Relaxed structures from a DFT study of Mn on Ir's site at the 1/2⟨110⟩ 60° dislocation in Ir (Fm-3m)

They can include metastable forms and reference structures, such as a clean host or a free molecule. Learned potentials proposed many of the starting structures, and made any amorphous part.

The defect in the dipole's cell (Ir629Mn, net moment 1.8 μB), relaxed in PBEsol with the first 429 atoms held:
630
Lattice="41.2196 0 -0.6772 1.2199 26.5685 0.7014 0 0 8.1259" pbc="T T T"
Ir 34.02 0.874 -0.262
Ir 29.19 1.041 -0.292
Ir 24.336 1.26 -0.314
Ir 38.848 0.854 -0.192
Ir 35.643 3.057 -0.193
Ir 30.854 3.17 -0.224
Ir 26.027 3.374 -0.24
Ir 32.51 5.323 -0.163
Ir 27.737 5.492 -0.171
Ir 22.82 5.698 -0.175
Ir 40.429 3.069 -0.131
Ir 37.247 5.254 -0.142
Ir 34.148 7.5 -0.118
Ir 38.822 7.468 -0.115
Ir 29.502 7.641 -0.119
Ir 24.94 7.872 -0.109
Ir 20.484 8.04 -0.073
Ir 35.735 9.694 -0.085
Ir 40.367 9.702 -0.11
Ir 31.114 9.81 -0.072
Ir 26.536 10.019 -0.053
Ir 37.292 11.902 -0.063
Ir 38.824 14.131 -0.053
Ir 40.341 16.377 -0.074
Ir 41.806 18.627 -0.056
Ir 16.011 7.983 0.024
Ir 32.693 11.983 -0.032
Ir 28.119 12.183 -0.007
Ir 34.266 14.157 0.003
Ir 29.71 14.351 0.036
Ir 35.823 16.353 0.028
Ir 31.289 16.51 0.081
Ir 37.31 18.581 0.092
Ir 32.864 18.65 0.14
Ir 28.342 18.902 0.157
Ir 35.217 20.875 0.216
Ir 30.177 21.048 0.21
Ir 11.497 7.925 0.259
Ir 40.238 20.882 0.269
Ir 36.831 23.016 0.337
Ir 31.897 23.159 0.285
Ir 27.056 23.379 0.269
Ir 28.732 25.497 0.338
Ir 8.376 9.992 0.387
Ir 5.27 12.09 0.448
Ir 6.76 14.384 0.36
Ir 3.665 16.476 0.445
Ir 38.463 25.213 0.425
Ir 33.594 25.281 0.363
Ir 2.274 7.549 0.544
Ir 6.922 7.704 0.468
Ir 3.773 9.811 0.503
Ir 2.172 14.21 0.516
Ir 41.779 23.073 0.463
Ir 2.463 0.949 0.604
Ir 3.997 3.19 0.607
Ir 0.762 5.301 0.563
Ir 5.506 5.436 0.586
Ir 0.671 11.952 0.553
Ir 7.292 1.122 0.678
Ir 8.803 3.365 0.669
Ir 10.305 5.602 0.677
Ir 13.699 3.519 0.879
Ir 21.9 1.357 1.022
Ir 18.641 3.585 1.041
Ir 36.431 0.846 1.119
Ir 31.609 0.943 1.074
Ir 26.766 1.15 1.052
Ir 33.252 3.097 1.143
Ir 28.447 3.265 1.122
Ir 23.597 3.489 1.104
Ir 15.245 5.711 1.092
Ir 38.034 3.048 1.187
Ir 34.88 5.274 1.2
Ir 39.614 5.263 1.228
Ir 30.131 5.398 1.186
Ir 25.317 5.599 1.183
Ir 20.22 5.746 1.175
Ir 36.484 7.469 1.239
Ir 41.159 7.496 1.235
Ir 31.819 7.558 1.235
Ir 27.206 7.746 1.238
Ir 18.258 8.008 1.315
Ir 22.705 7.995 1.259
Ir 33.421 9.737 1.276
Ir 38.051 9.682 1.26
Ir 28.818 9.905 1.289
Ir 24.265 10.141 1.319
Ir 34.992 11.925 1.309
Ir 39.591 11.913 1.266
Ir 30.401 12.073 1.334
Ir 36.546 14.123 1.334
Ir 41.104 14.159 1.255
Ir 38.084 16.353 1.338
Ir 3.972 20.985 1.343
Ir 2.131 25.277 1.271
Ir 25.842 12.299 1.363
Ir 31.987 14.239 1.375
Ir 27.432 14.466 1.405
Ir 33.558 16.403 1.414
Ir 39.549 18.618 1.397
Ir 5.482 23.209 1.39
Ir 6.988 25.452 1.382
Ir 13.752 7.978 1.495
Ir 29.015 16.632 1.451
Ir 35.088 18.574 1.476
Ir 30.62 18.785 1.506
Ir 32.638 20.94 1.566
Ir 37.769 20.859 1.583
Ir 27.77 21.151 1.564
Ir 29.471 23.274 1.63
Ir 9.222 7.81 1.74
Ir 10.664 10.097 1.656
Ir 7.565 12.187 1.735
Ir 5.95 16.577 1.71
Ir 39.316 23.04 1.737
Ir 34.341 23.053 1.656
Ir 36.027 25.218 1.743
Ir 31.159 25.386 1.703
Ir 26.309 25.604 1.682
Ir 6.079 9.893 1.807
Ir 4.466 14.286 1.794
Ir 40.907 25.24 1.843
Ir 0.049 0.886 1.904
Ir 1.602 3.119 1.934
Ir 3.131 5.362 1.928
Ir 4.603 7.618 1.871
Ir 1.461 9.747 1.895
Ir 2.972 12.011 1.86
Ir 1.386 16.41 1.887
Ir 2.84 18.652 1.851
Ir 4.875 1.031 1.997
Ir 6.399 3.274 1.99
Ir 7.892 5.521 1.958
Ir 11.224 3.461 2.081
Ir 16.165 3.555 2.34
Ir 12.782 5.647 2.277
Ir 34.02 0.874 2.447
Ir 29.19 1.041 2.416
Ir 24.336 1.26 2.395
Ir 21.138 3.581 2.435
Ir 1.477 20.935 2.418
Ir 38.848 0.854 2.517
Ir 35.643 3.057 2.515
Ir 30.854 3.17 2.485
Ir 26.027 3.374 2.469
Ir 32.51 5.323 2.546
Ir 27.737 5.492 2.538
Ir 17.706 5.741 2.507
Ir 22.82 5.698 2.534
Ir 40.429 3.069 2.577
Ir 37.247 5.254 2.567
Ir 34.148 7.5 2.59
Ir 38.822 7.468 2.594
Ir 29.502 7.641 2.589
Ir 24.94 7.872 2.6
Ir 20.484 8.04 2.636
Ir 35.735 9.694 2.624
Ir 40.367 9.702 2.598
Ir 31.114 9.81 2.636
Ir 37.292 11.902 2.645
Ir 40.341 16.377 2.635
Ir 16.011 7.983 2.732
Ir 26.536 10.019 2.656
Ir 32.693 11.983 2.677
Ir 28.119 12.183 2.702
Ir 38.824 14.131 2.655
Ir 34.266 14.157 2.712
Ir 29.71 14.351 2.745
Ir 35.823 16.353 2.737
Ir 41.806 18.627 2.653
Ir 3.046 23.114 2.665
Ir 4.559 25.355 2.693
Ir 31.289 16.51 2.79
Ir 37.31 18.581 2.8
Ir 32.864 18.65 2.849
Ir 28.342 18.902 2.866
Ir 35.217 20.875 2.925
Ir 30.177 21.048 2.919
Ir 11.497 7.925 2.968
Ir 40.238 20.882 2.977
Ir 36.831 23.016 3.045
Ir 31.897 23.159 2.993
Ir 27.056 23.379 2.977
Ir 28.732 25.497 3.046
Ir 8.376 9.992 3.096
Ir 6.76 14.384 3.069
Ir 5.106 18.754 3.079
Ir 38.463 25.213 3.134
Ir 33.594 25.281 3.072
Ir 6.922 7.704 3.177
Ir 3.773 9.811 3.212
Ir 5.27 12.09 3.156
Ir 2.172 14.21 3.225
Ir 3.665 16.476 3.154
Ir 41.779 23.073 3.171
Ir 2.463 0.949 3.312
Ir 3.997 3.19 3.316
Ir 0.762 5.301 3.272
Ir 5.506 5.436 3.295
Ir 2.274 7.549 3.253
Ir 0.671 11.952 3.262
Ir 7.292 1.122 3.386
Ir 8.803 3.365 3.377
Ir 10.305 5.602 3.386
Ir 13.699 3.519 3.587
Ir 21.9 1.357 3.731
Ir 18.641 3.585 3.749
Ir 36.431 0.846 3.828
Ir 31.609 0.943 3.783
Ir 26.766 1.15 3.761
Ir 28.447 3.265 3.831
Ir 23.597 3.489 3.813
Ir 15.245 5.711 3.801
Ir 38.034 3.048 3.895
Ir 33.252 3.097 3.852
Ir 34.88 5.274 3.908
Ir 39.614 5.263 3.937
Ir 30.131 5.398 3.894
Ir 25.317 5.599 3.892
Ir 20.22 5.746 3.883
Ir 36.484 7.469 3.947
Ir 41.159 7.496 3.944
Ir 31.819 7.558 3.943
Ir 27.206 7.746 3.947
Ir 18.258 8.008 4.023
Ir 22.705 7.995 3.968
Ir 33.421 9.737 3.985
Ir 38.051 9.682 3.968
Ir 28.818 9.905 3.998
Ir 24.265 10.141 4.028
Ir 34.992 11.925 4.018
Ir 39.591 11.913 3.974
Ir 30.401 12.073 4.043
Ir 36.546 14.123 4.043
Ir 41.104 14.159 3.963
Ir 38.084 16.353 4.047
Ir 2.131 25.277 3.98
Ir 25.842 12.299 4.071
Ir 31.987 14.239 4.084
Ir 27.432 14.466 4.114
Ir 33.558 16.403 4.122
Ir 39.549 18.618 4.106
Ir 3.972 20.985 4.051
Ir 5.482 23.209 4.098
Ir 6.988 25.452 4.091
Ir 13.752 7.978 4.203
Ir 29.015 16.632 4.16
Ir 35.088 18.574 4.184
Ir 30.62 18.785 4.215
Ir 32.638 20.94 4.275
Ir 37.769 20.859 4.292
Ir 27.77 21.151 4.273
Ir 29.471 23.274 4.339
Ir 9.222 7.81 4.449
Ir 10.664 10.097 4.365
Ir 7.565 12.187 4.444
Ir 5.95 16.577 4.419
Ir 39.316 23.04 4.446
Ir 34.341 23.053 4.365
Ir 31.159 25.386 4.411
Ir 26.309 25.604 4.39
Ir 6.079 9.893 4.516
Ir 4.466 14.286 4.503
Ir 36.027 25.218 4.452
Ir 0.049 0.886 4.613
Ir 1.602 3.119 4.642
Ir 3.131 5.362 4.637
Ir 4.603 7.618 4.579
Ir 1.461 9.747 4.604
Ir 2.972 12.011 4.569
Ir 1.386 16.41 4.595
Ir 2.84 18.652 4.56
Ir 40.907 25.24 4.552
Ir 4.875 1.031 4.705
Ir 6.399 3.274 4.699
Ir 7.892 5.521 4.667
Ir 11.224 3.461 4.79
Ir 16.165 3.555 5.048
Ir 12.782 5.647 4.985
Ir 29.19 1.041 5.125
Ir 24.336 1.26 5.103
Ir 21.138 3.581 5.144
Ir 1.477 20.935 5.127
Ir 34.02 0.874 5.156
Ir 38.848 0.854 5.226
Ir 35.643 3.057 5.224
Ir 30.854 3.17 5.194
Ir 26.027 3.374 5.178
Ir 27.737 5.492 5.246
Ir 17.706 5.741 5.216
Ir 22.82 5.698 5.243
Ir 40.429 3.069 5.286
Ir 32.51 5.323 5.254
Ir 37.247 5.254 5.275
Ir 34.148 7.5 5.299
Ir 38.822 7.468 5.302
Ir 29.502 7.641 5.298
Ir 24.94 7.872 5.308
Ir 20.484 8.04 5.344
Ir 35.735 9.694 5.333
Ir 40.367 9.702 5.307
Ir 31.114 9.81 5.345
Ir 40.341 16.377 5.343
Ir 16.011 7.983 5.441
Ir 26.536 10.019 5.365
Ir 37.292 11.902 5.354
Ir 32.693 11.983 5.385
Ir 28.119 12.183 5.411
Ir 38.824 14.131 5.364
Ir 34.266 14.157 5.42
Ir 35.823 16.353 5.446
Ir 41.806 18.627 5.361
Ir 3.046 23.114 5.374
Ir 4.559 25.355 5.402
Ir 29.71 14.351 5.454
Ir 31.289 16.51 5.499
Ir 37.31 18.581 5.509
Ir 32.864 18.65 5.557
Ir 28.342 18.902 5.574
Ir 35.217 20.875 5.634
Ir 30.177 21.048 5.628
Ir 11.497 7.925 5.676
Ir 40.238 20.882 5.686
Ir 31.897 23.159 5.702
Ir 27.056 23.379 5.686
Ir 8.376 9.992 5.804
Ir 6.76 14.384 5.778
Ir 5.106 18.754 5.788
Ir 36.831 23.016 5.754
Ir 38.463 25.213 5.842
Ir 33.594 25.281 5.78
Ir 28.732 25.497 5.755
Ir 6.922 7.704 5.885
Ir 3.773 9.811 5.921
Ir 5.27 12.09 5.865
Ir 2.172 14.21 5.933
Ir 3.665 16.476 5.862
Ir 41.779 23.073 5.88
Ir 2.463 0.949 6.021
Ir 3.997 3.19 6.024
Ir 0.762 5.301 5.981
Ir 5.506 5.436 6.003
Ir 2.274 7.549 5.961
Ir 0.671 11.952 5.971
Ir 7.292 1.122 6.095
Ir 8.803 3.365 6.086
Ir 10.305 5.602 6.094
Ir 13.699 3.519 6.296
Ir 21.9 1.357 6.439
Ir 36.431 0.846 6.537
Ir 31.609 0.943 6.492
Ir 26.766 1.15 6.47
Ir 28.447 3.265 6.539
Ir 23.597 3.489 6.521
Ir 18.641 3.585 6.458
Ir 15.245 5.711 6.509
Ir 38.034 3.048 6.604
Ir 33.252 3.097 6.561
Ir 34.88 5.274 6.617
Ir 39.614 5.263 6.645
Ir 30.131 5.398 6.603
Ir 25.317 5.599 6.6
Ir 20.22 5.746 6.592
Ir 36.484 7.469 6.656
Ir 41.159 7.496 6.652
Ir 31.819 7.558 6.652
Ir 27.206 7.746 6.655
Ir 18.258 8.008 6.732
Ir 22.705 7.995 6.677
Ir 33.421 9.737 6.694
Ir 38.051 9.682 6.677
Ir 28.818 9.905 6.707
Ir 24.265 10.141 6.737
Ir 34.992 11.925 6.726
Ir 39.591 11.913 6.683
Ir 41.104 14.159 6.672
Ir 2.131 25.277 6.689
Ir 30.401 12.073 6.752
Ir 25.842 12.299 6.78
Ir 36.546 14.123 6.752
Ir 31.987 14.239 6.792
Ir 27.432 14.466 6.823
Ir 33.558 16.403 6.831
Ir 38.084 16.353 6.755
Ir 39.549 18.618 6.814
Ir 3.972 20.985 6.76
Ir 5.482 23.209 6.807
Ir 6.988 25.452 6.799
Ir 13.752 7.978 6.912
Ir 29.015 16.632 6.869
Ir 35.088 18.574 6.893
Ir 30.62 18.785 6.923
Ir 32.638 20.94 6.983
Ir 37.769 20.859 7.001
Ir 27.77 21.151 6.981
Ir 29.471 23.274 7.048
Ir 10.664 10.097 7.074
Ir 5.95 16.577 7.128
Ir 34.341 23.053 7.074
Ir 31.159 25.386 7.12
Ir 26.309 25.604 7.099
Ir 9.222 7.81 7.158
Ir 6.079 9.893 7.224
Ir 7.565 12.187 7.153
Ir 4.466 14.286 7.211
Ir 39.316 23.04 7.155
Ir 36.027 25.218 7.16
Ir 0.049 0.886 7.322
Ir 3.131 5.362 7.346
Ir 4.603 7.618 7.288
Ir 1.461 9.747 7.313
Ir 2.972 12.011 7.277
Ir 1.386 16.41 7.304
Ir 2.84 18.652 7.269
Ir 40.907 25.24 7.261
Ir 4.875 1.031 7.414
Ir 1.602 3.119 7.351
Ir 6.399 3.274 7.407
Ir 7.892 5.521 7.376
Ir 11.224 3.461 7.498
Ir 12.782 5.647 7.694
Ir 16.165 3.555 7.757
Ir 1.477 20.935 7.836
Ir 21.138 3.581 7.852
Ir 17.706 5.741 7.925
Ir 3.046 23.114 8.083
Ir 4.559 25.355 8.11
Ir 5.106 18.754 8.497
Ir 21.997 10.231 -0.01
Ir 23.563 12.404 0.024
Ir 17.474 10.247 0.074
Ir 19.002 12.493 0.07
Ir 25.145 14.57 0.064
Ir 15.954 14.688 0.139
Ir 20.55 14.698 0.09
Ir 26.726 16.741 0.108
Ir 22.115 16.89 0.12
Ir 12.946 10.179 0.213
Ir 14.444 12.434 0.158
Ir 11.352 14.571 0.23
Ir 23.706 19.075 0.159
Ir 25.38 21.241 0.206
Ir 9.859 12.288 0.304
Ir 23.892 25.695 0.314
Ir 12.148 1.301 0.775
Ir 17.028 1.385 0.949
Ir 19.732 10.262 1.379
Ir 21.283 12.471 1.398
Ir 22.85 14.651 1.431
Ir 15.216 10.22 1.491
Ir 16.725 12.468 1.462
Ir 13.654 14.64 1.534
Ir 18.25 14.705 1.464
Ir 24.425 16.828 1.468
Ir 15.175 16.899 1.515
Ir 19.797 16.926 1.481
Ir 12.041 19.035 1.535
Ir 26.034 19.001 1.513
Ir 16.707 19.132 1.537
Ir 21.381 19.123 1.512
Ir 8.791 21.142 1.482
Ir 13.544 21.282 1.504
Ir 18.267 21.346 1.533
Ir 10.292 23.388 1.457
Ir 15.081 23.521 1.514
Ir 11.821 25.628 1.455
Ir 12.154 12.373 1.578
Ir 9.054 14.484 1.645
Ir 10.548 16.769 1.584
Ir 7.401 18.869 1.625
Ir 23.005 21.307 1.555
Ir 24.652 23.468 1.613
Ir 19.864 23.555 1.58
Ir 16.653 25.742 1.565
Ir 21.482 25.749 1.647
Ir 9.72 1.217 2.071
Ir 14.584 1.353 2.224
Ir 19.468 1.397 2.348
Ir 21.997 10.231 2.698
Ir 23.563 12.404 2.733
Ir 17.474 10.247 2.783
Ir 19.004 12.486 2.778
Ir 25.145 14.571 2.772
Ir 15.953 14.688 2.849
Ir 20.548 14.699 2.799
Ir 26.726 16.742 2.816
Ir 22.113 16.892 2.828
Ir 6.398 21.055 2.808
Ir 11.171 21.219 2.848
Ir 7.889 23.301 2.781
Ir 12.692 23.461 2.838
Ir 9.408 25.544 2.773
Ir 12.945 10.179 2.921
Ir 14.445 12.433 2.866
Ir 11.351 14.571 2.937
Ir 12.861 16.842 2.898
Ir 17.479 16.942 2.862
Ir 9.713 18.96 2.923
Ir 14.395 19.095 2.886
Ir 19.021 19.142 2.878
Ir 23.713 19.075 2.868
Ir 25.382 21.241 2.915
Ir 15.914 21.311 2.885
Ir 20.634 21.341 2.901
Ir 17.473 23.55 2.905
Ir 14.235 25.699 2.858
Ir 9.859 12.288 3.013
Ir 8.245 16.68 2.994
Ir 22.257 23.529 2.953
Ir 23.892 25.695 3.022
Ir 19.069 25.761 2.969
Ir 12.147 1.303 3.485
Ir 17.028 1.385 3.657
Ir 19.733 10.26 4.088
Ir 21.283 12.471 4.106
Ir 22.849 14.651 4.139
Ir 15.216 10.22 4.199
Ir 16.726 12.472 4.17
Ir 13.651 14.636 4.241
Ir 18.248 14.71 4.174
Ir 24.425 16.828 4.177
Ir 15.182 16.91 4.22
Ir 19.796 16.926 4.19
Ir 12.043 19.035 4.244
Ir 26.036 19.002 4.222
Mn 16.707 19.131 4.218
Ir 21.377 19.124 4.22
Ir 8.792 21.141 4.191
Ir 13.544 21.281 4.213
Ir 18.257 21.334 4.238
Ir 10.293 23.387 4.165
Ir 15.084 23.519 4.223
Ir 11.822 25.628 4.164
Ir 12.155 12.376 4.287
Ir 10.55 16.77 4.292
Ir 7.4 18.869 4.334
Ir 23.003 21.305 4.263
Ir 24.651 23.468 4.322
Ir 19.868 23.558 4.288
Ir 16.652 25.74 4.273
Ir 9.054 14.484 4.354
Ir 21.479 25.746 4.356
Ir 9.72 1.217 4.78
Ir 14.583 1.353 4.933
Ir 19.468 1.397 5.056
Ir 21.996 10.231 5.407
Ir 23.563 12.404 5.442
Ir 17.475 10.247 5.492
Ir 19.004 12.486 5.486
Ir 25.145 14.571 5.481
Ir 20.547 14.699 5.508
Ir 26.726 16.742 5.525
Ir 17.479 16.944 5.542
Ir 22.113 16.892 5.537
Ir 6.396 21.055 5.517
Ir 7.889 23.301 5.49
Ir 12.692 23.461 5.546
Ir 9.408 25.544 5.481
Ir 12.946 10.179 5.629
Ir 14.444 12.433 5.576
Ir 11.351 14.571 5.647
Ir 15.953 14.688 5.555
Ir 12.86 16.843 5.603
Ir 9.713 18.96 5.631
Ir 14.394 19.095 5.565
Ir 19.022 19.142 5.557
Ir 23.713 19.075 5.576
Ir 11.171 21.219 5.558
Ir 25.381 21.241 5.623
Ir 15.912 21.313 5.566
Ir 20.634 21.341 5.606
Ir 17.473 23.55 5.611
Ir 14.234 25.699 5.566
Ir 9.859 12.288 5.721
Ir 8.245 16.68 5.702
Ir 22.257 23.529 5.663
Ir 23.893 25.695 5.73
Ir 19.069 25.761 5.679
Ir 12.148 1.301 6.194
Ir 17.028 1.385 6.365
Ir 19.732 10.262 6.798
Ir 21.283 12.471 6.815
Ir 22.85 14.651 6.846
Ir 15.216 10.22 6.907
Ir 16.725 12.469 6.878
Ir 13.654 14.64 6.948
Ir 18.25 14.707 6.882
Ir 24.426 16.828 6.886
Ir 15.175 16.899 6.926
Ir 19.796 16.927 6.9
Ir 26.034 19.002 6.932
Ir 16.708 19.132 6.9
Ir 21.381 19.123 6.928
Ir 8.79 21.142 6.899
Ir 13.544 21.281 6.923
Ir 18.267 21.347 6.944
Ir 10.292 23.387 6.873
Ir 15.081 23.521 6.931
Ir 11.821 25.628 6.872
Ir 12.154 12.374 6.996
Ir 10.548 16.768 7.001
Ir 7.401 18.868 7.045
Ir 12.039 19.035 6.952
Ir 23.005 21.308 6.971
Ir 24.651 23.469 7.03
Ir 19.865 23.554 6.995
Ir 16.652 25.742 6.981
Ir 9.055 14.484 7.062
Ir 21.482 25.748 7.065
Ir 9.719 1.217 7.489
Ir 14.584 1.352 7.641
Ir 19.468 1.397 7.765
Ir 6.396 21.055 8.225
Ir 7.888 23.301 8.198
Ir 9.408 25.544 8.19
Ir 12.861 16.843 8.313
Ir 17.486 16.927 8.265
Ir 9.72 18.96 8.34
Ir 14.377 19.096 8.288
Ir 19.04 19.14 8.281
Ir 11.168 21.221 8.266
Ir 15.904 21.327 8.287
Ir 20.634 21.341 8.316
Ir 12.688 23.462 8.255
Ir 17.473 23.549 8.321
Ir 14.238 25.692 8.275
Ir 8.245 16.68 8.411
Ir 22.256 23.528 8.371
Ir 19.069 25.76 8.387

The defect in the perfect supercell (Ir242Mn, net moment 1.8 μB), relaxed in PBEsol with the first 39 atoms held:
243
Lattice="21.1117 0 1.3543 11.7287 19.9043 1.3543 0 0 8.1259" pbc="T T T"
Ir 7.037 6.635 1.354
Ir 8.601 8.846 1.354
Ir 7.819 4.423 2.709
Ir 9.383 6.635 2.709
Ir 6.255 8.846 2.709
Ir 10.947 8.846 2.709
Ir 25.021 8.846 2.709
Ir 17.202 11.058 2.709
Ir 21.894 11.058 2.709
Ir 18.766 13.27 2.709
Ir 20.33 15.481 2.709
Ir 7.037 6.635 4.063
Ir 8.601 8.846 4.063
Ir 19.548 11.058 4.063
Ir 21.112 13.27 4.063
Ir 7.819 4.423 5.417
Ir 9.383 6.635 5.417
Ir 6.255 8.846 5.417
Ir 10.947 8.846 5.417
Ir 25.021 8.846 5.417
Ir 17.202 11.058 5.417
Ir 21.894 11.058 5.417
Ir 18.766 13.27 5.417
Ir 20.33 15.481 5.417
Ir 7.037 6.635 6.772
Ir 8.601 8.846 6.772
Ir 19.548 11.058 6.772
Ir 21.112 13.27 6.772
Ir 7.819 4.423 8.126
Ir 9.383 6.635 8.126
Ir 6.255 8.846 8.126
Ir 10.947 8.846 8.126
Ir 25.021 8.846 8.126
Ir 17.202 11.058 8.126
Ir 21.894 11.058 8.126
Ir 18.766 13.27 8.126
Ir 20.33 15.481 8.126
Ir 19.548 11.058 9.48
Ir 21.112 13.27 9.48
Ir 16.441 0 1.341
Ir 17.991 2.191 1.341
Ir 2.345 0 1.354
Ir 7.035 0 1.355
Ir 11.73 0 1.354
Ir 3.908 2.212 1.353
Ir 8.601 2.211 1.354
Ir 13.296 2.21 1.354
Ir 5.473 4.423 1.354
Ir 10.165 4.423 1.354
Ir 14.859 4.42 1.354
Ir 11.729 6.634 1.354
Ir 16.421 6.634 1.354
Ir 13.293 8.846 1.354
Ir 10.165 11.058 1.354
Ir 14.856 11.059 1.354
Ir 11.728 13.27 1.354
Ir 13.29 15.484 1.354
Ir 4.684 0 2.709
Ir 9.384 0 2.709
Ir 14.075 0 2.709
Ir 18.767 0 2.681
Ir 1.56 2.208 2.708
Ir 6.254 2.212 2.708
Ir 10.947 2.212 2.709
Ir 15.644 2.207 2.709
Ir 20.325 2.205 2.705
Ir 3.126 4.422 2.708
Ir 12.511 4.423 2.708
Ir 17.202 4.423 2.709
Ir 21.891 4.42 2.707
Ir 4.691 6.634 2.709
Ir 14.075 6.634 2.709
Ir 18.767 6.634 2.708
Ir 23.457 6.634 2.709
Ir 15.639 8.845 2.709
Ir 20.33 8.846 2.709
Ir 7.819 11.058 2.709
Ir 12.51 11.06 2.709
Ir 26.585 11.058 2.709
Ir 9.382 13.27 2.708
Ir 14.074 13.271 2.709
Ir 23.458 13.27 2.709
Ir 28.15 13.27 2.709
Ir 10.947 15.481 2.709
Ir 15.637 15.482 2.708
Ir 25.022 15.482 2.709
Ir 29.714 15.486 2.708
Ir 12.505 17.696 2.71
Ir 17.201 17.693 2.709
Ir 21.894 17.693 2.709
Ir 26.589 17.696 2.707
Ir 31.27 17.712 2.696
Ir 2.345 0 4.063
Ir 7.036 0 4.062
Ir 11.736 0 4.063
Ir 16.425 0.002 4.063
Ir 21.107 -0.002 4.063
Ir 3.909 2.212 4.063
Ir 8.601 2.212 4.063
Ir 13.294 2.212 4.063
Ir 17.984 2.206 4.063
Ir 5.473 4.423 4.063
Ir 10.165 4.423 4.063
Ir 14.856 4.421 4.063
Ir 19.546 4.418 4.063
Ir 11.729 6.635 4.063
Ir 16.423 6.627 4.063
Ir 21.111 6.633 4.063
Ir 13.292 8.847 4.063
Ir 17.985 8.845 4.063
Ir 22.676 8.846 4.063
Ir 10.165 11.059 4.063
Ir 14.857 11.058 4.063
Ir 24.24 11.058 4.063
Ir 11.726 13.277 4.063
Ir 16.42 13.27 4.063
Ir 25.804 13.27 4.064
Ir 13.293 15.483 4.063
Ir 17.983 15.481 4.063
Ir 22.676 15.481 4.063
Ir 27.369 15.484 4.062
Ir 14.855 17.692 4.063
Ir 19.548 17.693 4.063
Ir 24.241 17.692 4.063
Ir 28.935 17.7 4.061
Ir 4.691 0.001 5.418
Ir 9.385 0 5.417
Ir 14.075 0 5.418
Ir 18.765 0 5.445
Ir 1.56 2.209 5.419
Ir 6.255 2.212 5.417
Ir 10.948 2.211 5.417
Ir 15.644 2.208 5.416
Ir 20.325 2.205 5.419
Ir 3.127 4.422 5.417
Ir 12.512 4.422 5.418
Ir 17.203 4.423 5.417
Ir 21.891 4.42 5.418
Ir 4.691 6.634 5.417
Ir 14.075 6.634 5.417
Ir 18.767 6.634 5.418
Ir 23.457 6.634 5.417
Ir 15.639 8.844 5.417
Ir 20.33 8.846 5.417
Ir 7.819 11.058 5.417
Ir 12.51 11.06 5.417
Ir 26.585 11.058 5.418
Ir 9.382 13.27 5.418
Ir 14.074 13.271 5.417
Ir 23.458 13.27 5.417
Ir 28.15 13.271 5.418
Ir 10.947 15.482 5.417
Ir 15.638 15.482 5.418
Ir 25.023 15.482 5.418
Ir 29.715 15.486 5.418
Ir 12.505 17.697 5.417
Ir 17.202 17.693 5.417
Ir 21.895 17.693 5.418
Ir 26.589 17.696 5.418
Ir 31.277 17.698 5.417
Ir 2.341 0.001 6.772
Ir 7.036 0 6.772
Ir 11.73 0 6.772
Ir 16.442 0 6.785
Ir 21.091 0 6.785
Ir 3.906 2.211 6.771
Ir 8.601 2.211 6.771
Ir 13.296 2.21 6.771
Ir 17.991 2.192 6.785
Ir 5.473 4.423 6.771
Ir 10.165 4.423 6.771
Ir 14.859 4.42 6.772
Ir 19.547 4.418 6.773
Ir 11.729 6.634 6.771
Ir 16.421 6.634 6.772
Ir 21.111 6.634 6.771
Ir 13.293 8.846 6.772
Ir 17.984 8.846 6.772
Ir 22.676 8.846 6.772
Ir 10.164 11.058 6.772
Ir 14.856 11.059 6.772
Ir 24.24 11.058 6.772
Ir 11.729 13.27 6.772
Ir 16.42 13.27 6.771
Ir 25.804 13.27 6.772
Ir 13.29 15.484 6.772
Ir 17.983 15.482 6.772
Ir 22.676 15.481 6.772
Ir 27.37 15.484 6.773
Ir 14.852 17.695 6.772
Ir 19.548 17.693 6.772
Ir 24.241 17.692 6.772
Ir 28.936 17.7 6.775
Ir 4.691 0 8.126
Ir 9.384 0 8.126
Ir 14.079 -0.001 8.126
Mn 18.766 0 8.126
Ir 1.56 2.209 8.124
Ir 6.255 2.212 8.126
Ir 10.948 2.211 8.126
Ir 15.645 2.208 8.125
Ir 20.316 2.192 8.125
Ir 3.127 4.422 8.126
Ir 12.512 4.422 8.126
Ir 17.205 4.419 8.126
Ir 21.894 4.424 8.126
Ir 4.691 6.635 8.126
Ir 14.075 6.634 8.126
Ir 18.766 6.631 8.126
Ir 23.455 6.631 8.126
Ir 15.639 8.846 8.126
Ir 20.33 8.846 8.126
Ir 7.819 11.058 8.126
Ir 12.51 11.058 8.126
Ir 26.586 11.059 8.126
Ir 9.383 13.273 8.126
Ir 14.074 13.271 8.126
Ir 23.458 13.27 8.126
Ir 28.15 13.27 8.126
Ir 10.944 15.485 8.126
Ir 15.637 15.482 8.126
Ir 25.022 15.482 8.126
Ir 29.714 15.486 8.128
Ir 12.504 17.697 8.126
Ir 17.201 17.693 8.126
Ir 21.894 17.693 8.127
Ir 26.589 17.696 8.128
Ir 31.27 17.713 8.139
Ir 21.09 0 9.466
Ir 19.546 4.418 9.478
Ir 21.111 6.634 9.481
Ir 17.985 8.846 9.48
Ir 22.675 8.845 9.48
Ir 24.24 11.059 9.48
Ir 16.42 13.27 9.48
Ir 25.806 13.274 9.481
Ir 17.984 15.482 9.48
Ir 22.676 15.481 9.48
Ir 27.367 15.481 9.481
Ir 14.852 17.695 9.48
Ir 19.548 17.693 9.48
Ir 24.243 17.693 9.48
Ir 28.945 17.713 9.481
